Relaxed point defects in WO3 (P21/c)

Each is one defect in a periodic cell, named by the atoms that it adds and removes. Nearby atoms may have rearranged, and its site needn't be the most stable one. Unless it was free, the lattice is the bulk crystal's, which may come from another functional.

C in place of one O atom (CO47W16, charge -2), loosely relaxed in r2SCAN:
64
Lattice="7.3412 -7.5537 -0.0122 -7.3412 -7.5537 0.0122 7.235 0 -7.7516" pbc="T T T"
O 8.817 -11.548 -7.702
O 5.657 -7.693 -7.701
O 13.043 -7.717 -7.671
O 8.774 -3.981 -7.669
O 5.709 -13.036 -6.144
O 3.577 -11.549 -6.133
W 5.401 -11.091 -6.134
O 1.986 -9.502 -5.958
O 9.346 -9.503 -6.001
W 1.727 -7.724 -6.003
W 9.11 -7.72 -6.039
O 3.596 -7.278 -6.03
O 10.891 -7.281 -6.015
O 5.707 -5.596 -5.961
O 3.582 -4.003 -6.048
W 5.401 -3.529 -6.022
O 5.141 -9.346 -5.675
O 7.262 -11.017 -5.62
O 1.524 -5.699 -5.6
O 8.853 -5.715 -5.597
O 5.175 -1.815 -5.577
W 5.435 -14.761 -5.505
W 1.748 -11.493 -5.541
O -0.032 -7.775 -5.463
O 7.245 -7.806 -5.538
W 5.424 -7.322 -5.531
W 1.731 -3.923 -5.541
O 7.263 -3.512 -5.513
O 5.191 -11.34 -3.996
O 9.363 -7.793 -3.905
O 2.096 -7.745 -3.881
O 5.16 -4.043 -3.921
O 2.098 -11.28 -3.828
O 5.207 -7.212 -3.79
C -2.109 -6.61 -3.78
O 1.971 -3.699 -3.812
O -2.159 -6.006 -2.594
W 5.47 -11.129 -2.281
O -1.674 -9.482 -2.323
O -0.013 -11.588 -2.186
O 5.697 -9.374 -2.216
W 9.159 -7.692 -2.156
O 7.316 -7.338 -2.175
W 5.445 -3.821 -2.203
W 1.858 -7.683 -2.136
O -0.017 -7.467 -2.147
O -0.125 -4.133 -2.1
O 2.053 -13.306 -2.026
O 2.021 -5.718 -2.018
O 1.683 -9.538 -1.838
O 1.511 -1.983 -1.823
W 1.793 -11.48 -1.692
O -3.686 -7.912 -1.659
W -1.814 -7.777 -1.674
W 1.788 -3.898 -1.66
O 3.617 -3.583 -1.665
O 3.739 -11.287 -1.644
O 3.678 -7.784 -1.638
W 5.521 -7.452 -1.619
O 5.299 -5.62 -1.581
O -1.584 -10.909 -0.121
O -5.747 -7.504 0
O 1.58 -7.488 -0.024
O -1.604 -3.492 -0.021

C in place of one O atom (CO47W16), loosely relaxed in r2SCAN:
64
Lattice="7.3412 -7.5537 -0.0122 -7.3412 -7.5537 0.0122 7.235 0 -7.7516" pbc="T T T"
O 8.884 -11.568 -7.726
O 12.99 -7.66 -7.689
O 5.596 -7.611 -7.718
O 8.839 -3.996 -7.698
O 5.704 -13.021 -6.125
O 3.585 -11.538 -6.075
W 5.401 -11.068 -6.127
O 9.353 -9.502 -5.989
W 1.735 -7.731 -6.007
W 9.108 -7.73 -6.039
O 3.582 -7.268 -5.982
O 10.893 -7.28 -5.978
O 3.588 -3.998 -6.01
W 5.398 -3.515 -6.036
O 1.979 -9.503 -5.946
O 5.696 -5.582 -5.943
O 7.273 -11.001 -5.668
O 5.144 -9.325 -5.686
O 7.238 -7.797 -5.581
O 1.512 -5.699 -5.618
O 8.85 -5.718 -5.615
O 7.267 -3.512 -5.559
O 5.181 -1.803 -5.597
W 5.439 -14.749 -5.524
W 1.743 -11.503 -5.535
O -0.047 -7.759 -5.496
W 5.424 -7.303 -5.52
W 1.728 -3.932 -5.539
O 5.273 -11.29 -3.959
O 2.039 -7.766 -3.859
O 9.298 -7.806 -3.882
O 5.212 -3.995 -3.901
O 2.057 -11.307 -3.807
O 5.234 -7.194 -3.771
C -2.115 -6.616 -3.775
O 1.929 -3.723 -3.797
O -2.183 -6.015 -2.607
O -1.563 -9.464 -2.314
W 5.518 -11.061 -2.244
O 5.807 -9.33 -2.192
W 5.466 -3.762 -2.187
O -0.024 -11.679 -2.139
W 1.817 -7.797 -2.117
O -0.017 -7.374 -2.111
O 7.307 -7.239 -2.126
O -0.11 -4.207 -2.064
W 1.762 -0.247 -2.12
O 2.115 -13.342 -2
O 2.097 -5.75 -1.989
O 1.607 -9.574 -1.858
O 1.435 -1.998 -1.841
W 1.838 -11.589 -1.713
O 3.744 -11.249 -1.698
O -3.686 -7.97 -1.725
O 3.681 -7.87 -1.677
W -1.837 -7.742 -1.684
W 1.803 -4.007 -1.691
O 3.621 -3.503 -1.74
W 5.48 -7.382 -1.636
O 5.185 -5.585 -1.578
O -1.621 -10.901 -0.124
O -5.709 -7.537 -0.016
O 1.621 -7.52 -0.039
O -1.628 -3.48 -0.042

C in place of one O atom (CO47W16, charge +2), loosely relaxed in r2SCAN:
64
Lattice="7.3412 -7.5537 -0.0122 -7.3412 -7.5537 0.0122 7.235 0 -7.7516" pbc="T T T"
O 8.978 -11.576 -7.74
O 12.89 -7.641 -7.719
O 8.93 -3.989 -7.706
W 9.15 -7.755 -6.08
W 1.818 -7.749 -6.057
W 5.422 -3.555 -6.053
O 3.61 -11.623 -5.961
W 5.419 -11.089 -6.04
O 2.055 -9.507 -5.972
O 9.394 -9.519 -6.022
O 5.737 -13.151 -5.884
O 3.608 -7.253 -5.919
O 10.958 -7.273 -5.941
O 5.763 -5.578 -5.948
O 3.619 -4.074 -5.939
O 7.284 -11.041 -5.698
O 5.143 -9.359 -5.713
O 7.27 -7.863 -5.728
O -0.07 -7.84 -5.656
O 8.825 -5.737 -5.658
O 7.294 -3.48 -5.668
O 5.155 -1.83 -5.685
W -1.854 -7.323 -5.555
W 5.492 -7.305 -5.595
O 1.492 -5.737 -5.63
W 1.765 -11.542 -5.542
W 1.758 -3.978 -5.547
O 5.299 -11.38 -3.882
O 1.911 -7.75 -3.901
O 9.252 -7.713 -3.921
O 5.315 -3.883 -3.899
O 1.977 -11.363 -3.787
O -2.026 -7.291 -3.765
O 5.389 -7.228 -3.837
O 1.898 -3.729 -3.811
O 5.95 -9.272 -2.25
W 5.43 -10.965 -2.177
W 9.049 -7.775 -2.174
W 1.704 -7.582 -2.172
W 5.378 -3.77 -2.161
O 0.005 -11.746 -2.07
O -1.431 -9.469 -2.075
O -0.059 -7.167 -2.096
O 2.139 -5.695 -2.051
O 7.38 -7.085 -2.042
O -0.13 -4.231 -1.981
C 2.909 -13.293 -1.925
O 1.403 -2.003 -1.851
O 3.685 -10.761 -1.796
O 1.491 -9.438 -1.822
O -3.701 -8.228 -1.841
O 3.684 -7.854 -1.832
W -1.965 -7.755 -1.778
O -3.19 -5.772 -1.83
O 3.632 -3.449 -1.819
W 1.728 -11.296 -1.718
W 5.421 -7.407 -1.694
O 5.161 -5.601 -1.689
W 1.677 -3.94 -1.701
O -5.577 -7.508 -0.054
O 1.747 -7.479 -0.061
O -1.704 -3.532 -0.076
O -1.68 -11.099 -0.044
O -1.754 -7.538 -0.049

C in place of one O atom (CO47W16, charge +4), loosely relaxed in r2SCAN:
64
Lattice="7.3412 -7.5537 -0.0122 -7.3412 -7.5537 0.0122 7.235 0 -7.7516" pbc="T T T"
O 5.542 -11.08 -7.72
O 1.496 -7.68 -7.68
O 5.622 -7.678 -7.681
O 12.978 -7.641 -7.676
O 5.672 -3.522 -7.734
O 8.787 -5.725 -6.245
W 9.002 -3.971 -6.172
W 9.105 -7.767 -6.066
O 10.918 -7.32 -6.065
O 3.594 -4.003 -6.073
W 5.374 -11.111 -5.977
O 3.585 -7.32 -6.019
W 5.439 -3.563 -5.996
O 5.663 -13.153 -5.869
O 3.51 -11.578 -5.864
O 1.491 -5.703 -5.933
O 5.698 -5.604 -5.878
W 1.723 -3.969 -5.802
O 9.371 -9.479 -5.66
W 1.808 -7.767 -5.68
O 7.276 -11.085 -5.581
O 2.019 -9.508 -5.607
O 5.16 -9.384 -5.616
O 5.199 -1.838 -5.633
O -0.057 -7.789 -5.506
O 7.287 -7.798 -5.548
W -1.915 -7.33 -5.521
W 5.457 -7.333 -5.52
O 7.339 -3.564 -5.461
O 9.347 -7.121 -3.973
O 5.269 -11.444 -3.852
O 2.06 -4.034 -3.898
O 5.226 -3.891 -3.859
O 2.06 -7.366 -3.84
O -2.125 -7.288 -3.779
O 5.244 -7.274 -3.782
O 2.013 -12.477 -3.41
C 1.997 -13.705 -3.152
O 1.55 -9.471 -2.269
O 1.509 -1.905 -2.338
W 5.503 -3.618 -2.153
O -0.012 -11.696 -2.079
W 5.512 -11.17 -2.143
O -1.6 -9.407 -2.114
O 5.707 -9.411 -2.107
O 0.011 -7.3 -2.12
O 7.33 -7.251 -2.085
O 0.003 -4.086 -2.126
W 1.848 -3.744 -2.127
W 1.862 -7.397 -2.004
W 1.763 -11.122 -1.778
O 3.596 -11.222 -1.73
O 3.642 -7.879 -1.7
O -3.74 -7.782 -1.706
O 2.121 -5.651 -1.698
O 3.617 -3.464 -1.728
W 1.759 -0.192 -1.704
W -1.833 -7.388 -1.636
W 5.475 -7.363 -1.631
O -2.048 -5.629 -1.623
O 5.185 -5.607 -1.633
O 1.603 -7.896 -0.08
O 1.572 -3.516 -0.102
O 1.582 -11.179 -0.003

C in place of one O atom (CO47W16, charge -1, atomic moments summing to 1 μB), loosely relaxed in r2SCAN:
64
Lattice="7.3412 -7.5537 -0.0122 -7.3412 -7.5537 0.0122 7.235 0 -7.7516" pbc="T T T"
O 8.853 -11.552 -7.719
O 13.033 -7.702 -7.688
O 5.638 -7.637 -7.715
O 8.793 -3.983 -7.684
O 5.696 -13.033 -6.134
O 3.58 -11.535 -6.116
W 5.397 -11.065 -6.13
O 1.981 -9.498 -5.957
O 9.335 -9.497 -5.999
W 1.726 -7.722 -6.01
W 9.108 -7.716 -6.043
O 3.597 -7.275 -6.025
O 10.887 -7.279 -5.995
O 5.702 -5.567 -5.969
O 3.59 -3.978 -6.026
W 5.403 -3.495 -6.024
O 5.15 -9.33 -5.679
O 7.264 -11.024 -5.648
O 7.239 -7.784 -5.552
O 1.539 -5.692 -5.614
O 8.854 -5.708 -5.606
O 5.184 -1.787 -5.562
W 5.435 -14.741 -5.502
W 1.746 -11.49 -5.537
O -0.029 -7.751 -5.469
W 5.423 -7.285 -5.529
W 1.731 -3.92 -5.542
O 7.267 -3.504 -5.517
O 5.222 -11.311 -3.985
O 2.084 -7.752 -3.872
O 9.34 -7.802 -3.892
O 5.183 -4.019 -3.904
O 2.094 -11.288 -3.818
O 5.206 -7.173 -3.786
C -2.117 -6.612 -3.767
O 1.939 -3.705 -3.805
O -2.183 -6.004 -2.603
W 5.484 -11.091 -2.269
O -1.632 -9.473 -2.312
O -0.013 -11.621 -2.169
O 5.737 -9.343 -2.222
O 7.308 -7.294 -2.171
W 5.448 -3.797 -2.188
W 1.845 -7.733 -2.13
W 9.14 -7.744 -2.145
O -0.016 -7.43 -2.146
O -0.137 -4.179 -2.075
O 2.077 -13.323 -2.019
O 2.037 -5.729 -2.008
O 1.668 -9.553 -1.852
O 1.467 -1.988 -1.834
W 1.808 -11.533 -1.708
O 3.753 -11.293 -1.658
O -3.689 -7.938 -1.683
W -1.821 -7.752 -1.685
W 1.783 -3.947 -1.675
O 3.607 -3.552 -1.699
O 3.68 -7.811 -1.65
W 5.509 -7.414 -1.627
O 5.252 -5.596 -1.568
O -1.6 -10.9 -0.123
O -5.742 -7.518 -0.011
O 1.591 -7.498 -0.034
O -1.609 -3.431 -0.021

C in place of one O atom (CO47W16, charge +1, atomic moments summing to 1 μB), loosely relaxed in r2SCAN:
64
Lattice="7.3412 -7.5537 -0.0122 -7.3412 -7.5537 0.0122 7.235 0 -7.7516" pbc="T T T"
O 8.977 -11.558 -7.721
O 12.875 -7.666 -7.716
O 8.922 -3.968 -7.688
W 1.805 -7.745 -6.054
W 9.135 -7.746 -6.081
O 3.6 -11.635 -5.966
W 5.414 -11.087 -6.035
O 2.061 -9.504 -5.956
O 9.396 -9.509 -6.004
O 5.768 -5.58 -5.954
W 5.421 -3.552 -6.044
O 5.739 -13.151 -5.894
O 10.947 -7.256 -5.949
O 3.599 -7.231 -5.898
O 3.614 -4.082 -5.92
O 7.275 -11.023 -5.695
O 5.119 -9.356 -5.718
O 7.258 -7.872 -5.747
O -0.077 -7.849 -5.679
O 8.806 -5.734 -5.66
O 7.284 -3.465 -5.651
O 5.135 -1.828 -5.672
W -1.868 -7.325 -5.567
W 5.479 -7.305 -5.6
O 1.472 -5.732 -5.637
W 1.753 -3.975 -5.552
W 1.759 -11.54 -5.544
O 5.282 -11.385 -3.906
O 1.9 -7.735 -3.922
O 9.242 -7.683 -3.935
O 5.315 -3.898 -3.898
O 1.981 -11.361 -3.789
O -2.024 -7.298 -3.786
O 5.402 -7.236 -3.842
O 1.885 -3.725 -3.817
W 5.473 -11.012 -2.192
O 5.937 -9.293 -2.25
W 9.096 -7.759 -2.182
W 1.752 -7.555 -2.185
W 5.449 -3.815 -2.158
O 0.026 -11.736 -2.07
O -1.45 -9.49 -2.052
O -0.082 -7.214 -2.084
O 2.083 -5.694 -2.06
O 7.386 -7.099 -2.019
O -0.148 -4.2 -1.974
C 2.928 -13.286 -1.926
O -3.707 -8.221 -1.884
O 3.677 -7.843 -1.858
O -3.174 -5.761 -1.861
O 3.694 -10.777 -1.767
O 1.473 -9.433 -1.841
W -1.924 -7.762 -1.776
O 3.621 -3.49 -1.801
O 1.381 -1.994 -1.844
W 1.782 -11.262 -1.698
W 5.461 -7.435 -1.695
O 5.162 -5.621 -1.692
W 1.759 -3.881 -1.682
O -5.555 -7.512 -0.053
O 1.746 -7.487 -0.063
O -1.722 -3.521 -0.055
O -1.682 -11.113 -0.037
O -1.797 -7.553 -0.033

C in place of one O atom (CO47W16, charge +3, atomic moments summing to 1 μB), loosely relaxed in r2SCAN:
64
Lattice="7.3412 -7.5537 -0.0122 -7.3412 -7.5537 0.0122 7.235 0 -7.7516" pbc="T T T"
O 8.817 -11.417 -7.678
O 5.573 -11.006 -7.744
O 12.85 -7.951 -7.713
O 5.561 -7.94 -7.69
O 8.918 -3.853 -7.68
O 5.617 -3.449 -7.726
O 5.782 -5.702 -6.162
O 3.614 -11.555 -5.96
W 5.408 -11.153 -6.019
O 2.05 -9.423 -5.956
O 9.386 -9.417 -5.994
W 1.817 -7.663 -6.047
W 9.112 -7.665 -6.043
O 3.614 -3.975 -6.016
W 5.455 -3.934 -6.048
W 5.489 -14.875 -5.938
O 5.784 -13.121 -5.918
O 3.638 -7.163 -5.949
O 10.991 -7.187 -5.861
O -0.067 -7.755 -5.656
O 7.245 -10.944 -5.562
O 7.259 -7.798 -5.648
O 1.499 -5.64 -5.639
O 8.835 -5.646 -5.636
O 7.231 -3.433 -5.552
W 1.718 -11.436 -5.522
O 5.086 -9.374 -5.488
W 5.426 -7.544 -5.536
W 1.729 -3.882 -5.538
O 5.138 -1.934 -5.284
C -1.993 -8.69 -4.287
O 9.228 -7.656 -3.941
O 1.944 -7.632 -3.925
O 5.225 -4.256 -3.91
O 5.261 -11.578 -3.844
O 1.961 -11.192 -3.804
O 5.329 -7.23 -3.801
O 2.008 -3.657 -3.82
O -1.831 -8.985 -3.078
O 5.731 -9.438 -2.236
W 1.779 -7.623 -2.177
W 9.127 -7.64 -2.184
O -0.109 -7.246 -2.186
W 5.392 -4.051 -2.172
O -0.143 -11.312 -2.084
W 5.464 -11.308 -2.135
O 7.285 -7.278 -2.071
O 1.943 -13.155 -2.002
O 2.106 -5.627 -1.981
O -0.005 -4.005 -2.048
O -3.644 -7.667 -1.924
O 1.593 -1.852 -1.869
O 1.555 -9.379 -1.85
O 3.655 -7.807 -1.846
W 5.482 -7.683 -1.796
W 1.789 -11.388 -1.666
O 3.634 -11.063 -1.681
W 1.826 -3.862 -1.676
O 3.734 -3.355 -1.743
W -1.858 -7.377 -1.572
O 5.225 -5.707 -1.565
O -2.078 -5.604 -1.477
O -5.588 -7.447 -0.033
O 1.726 -7.408 -0.028
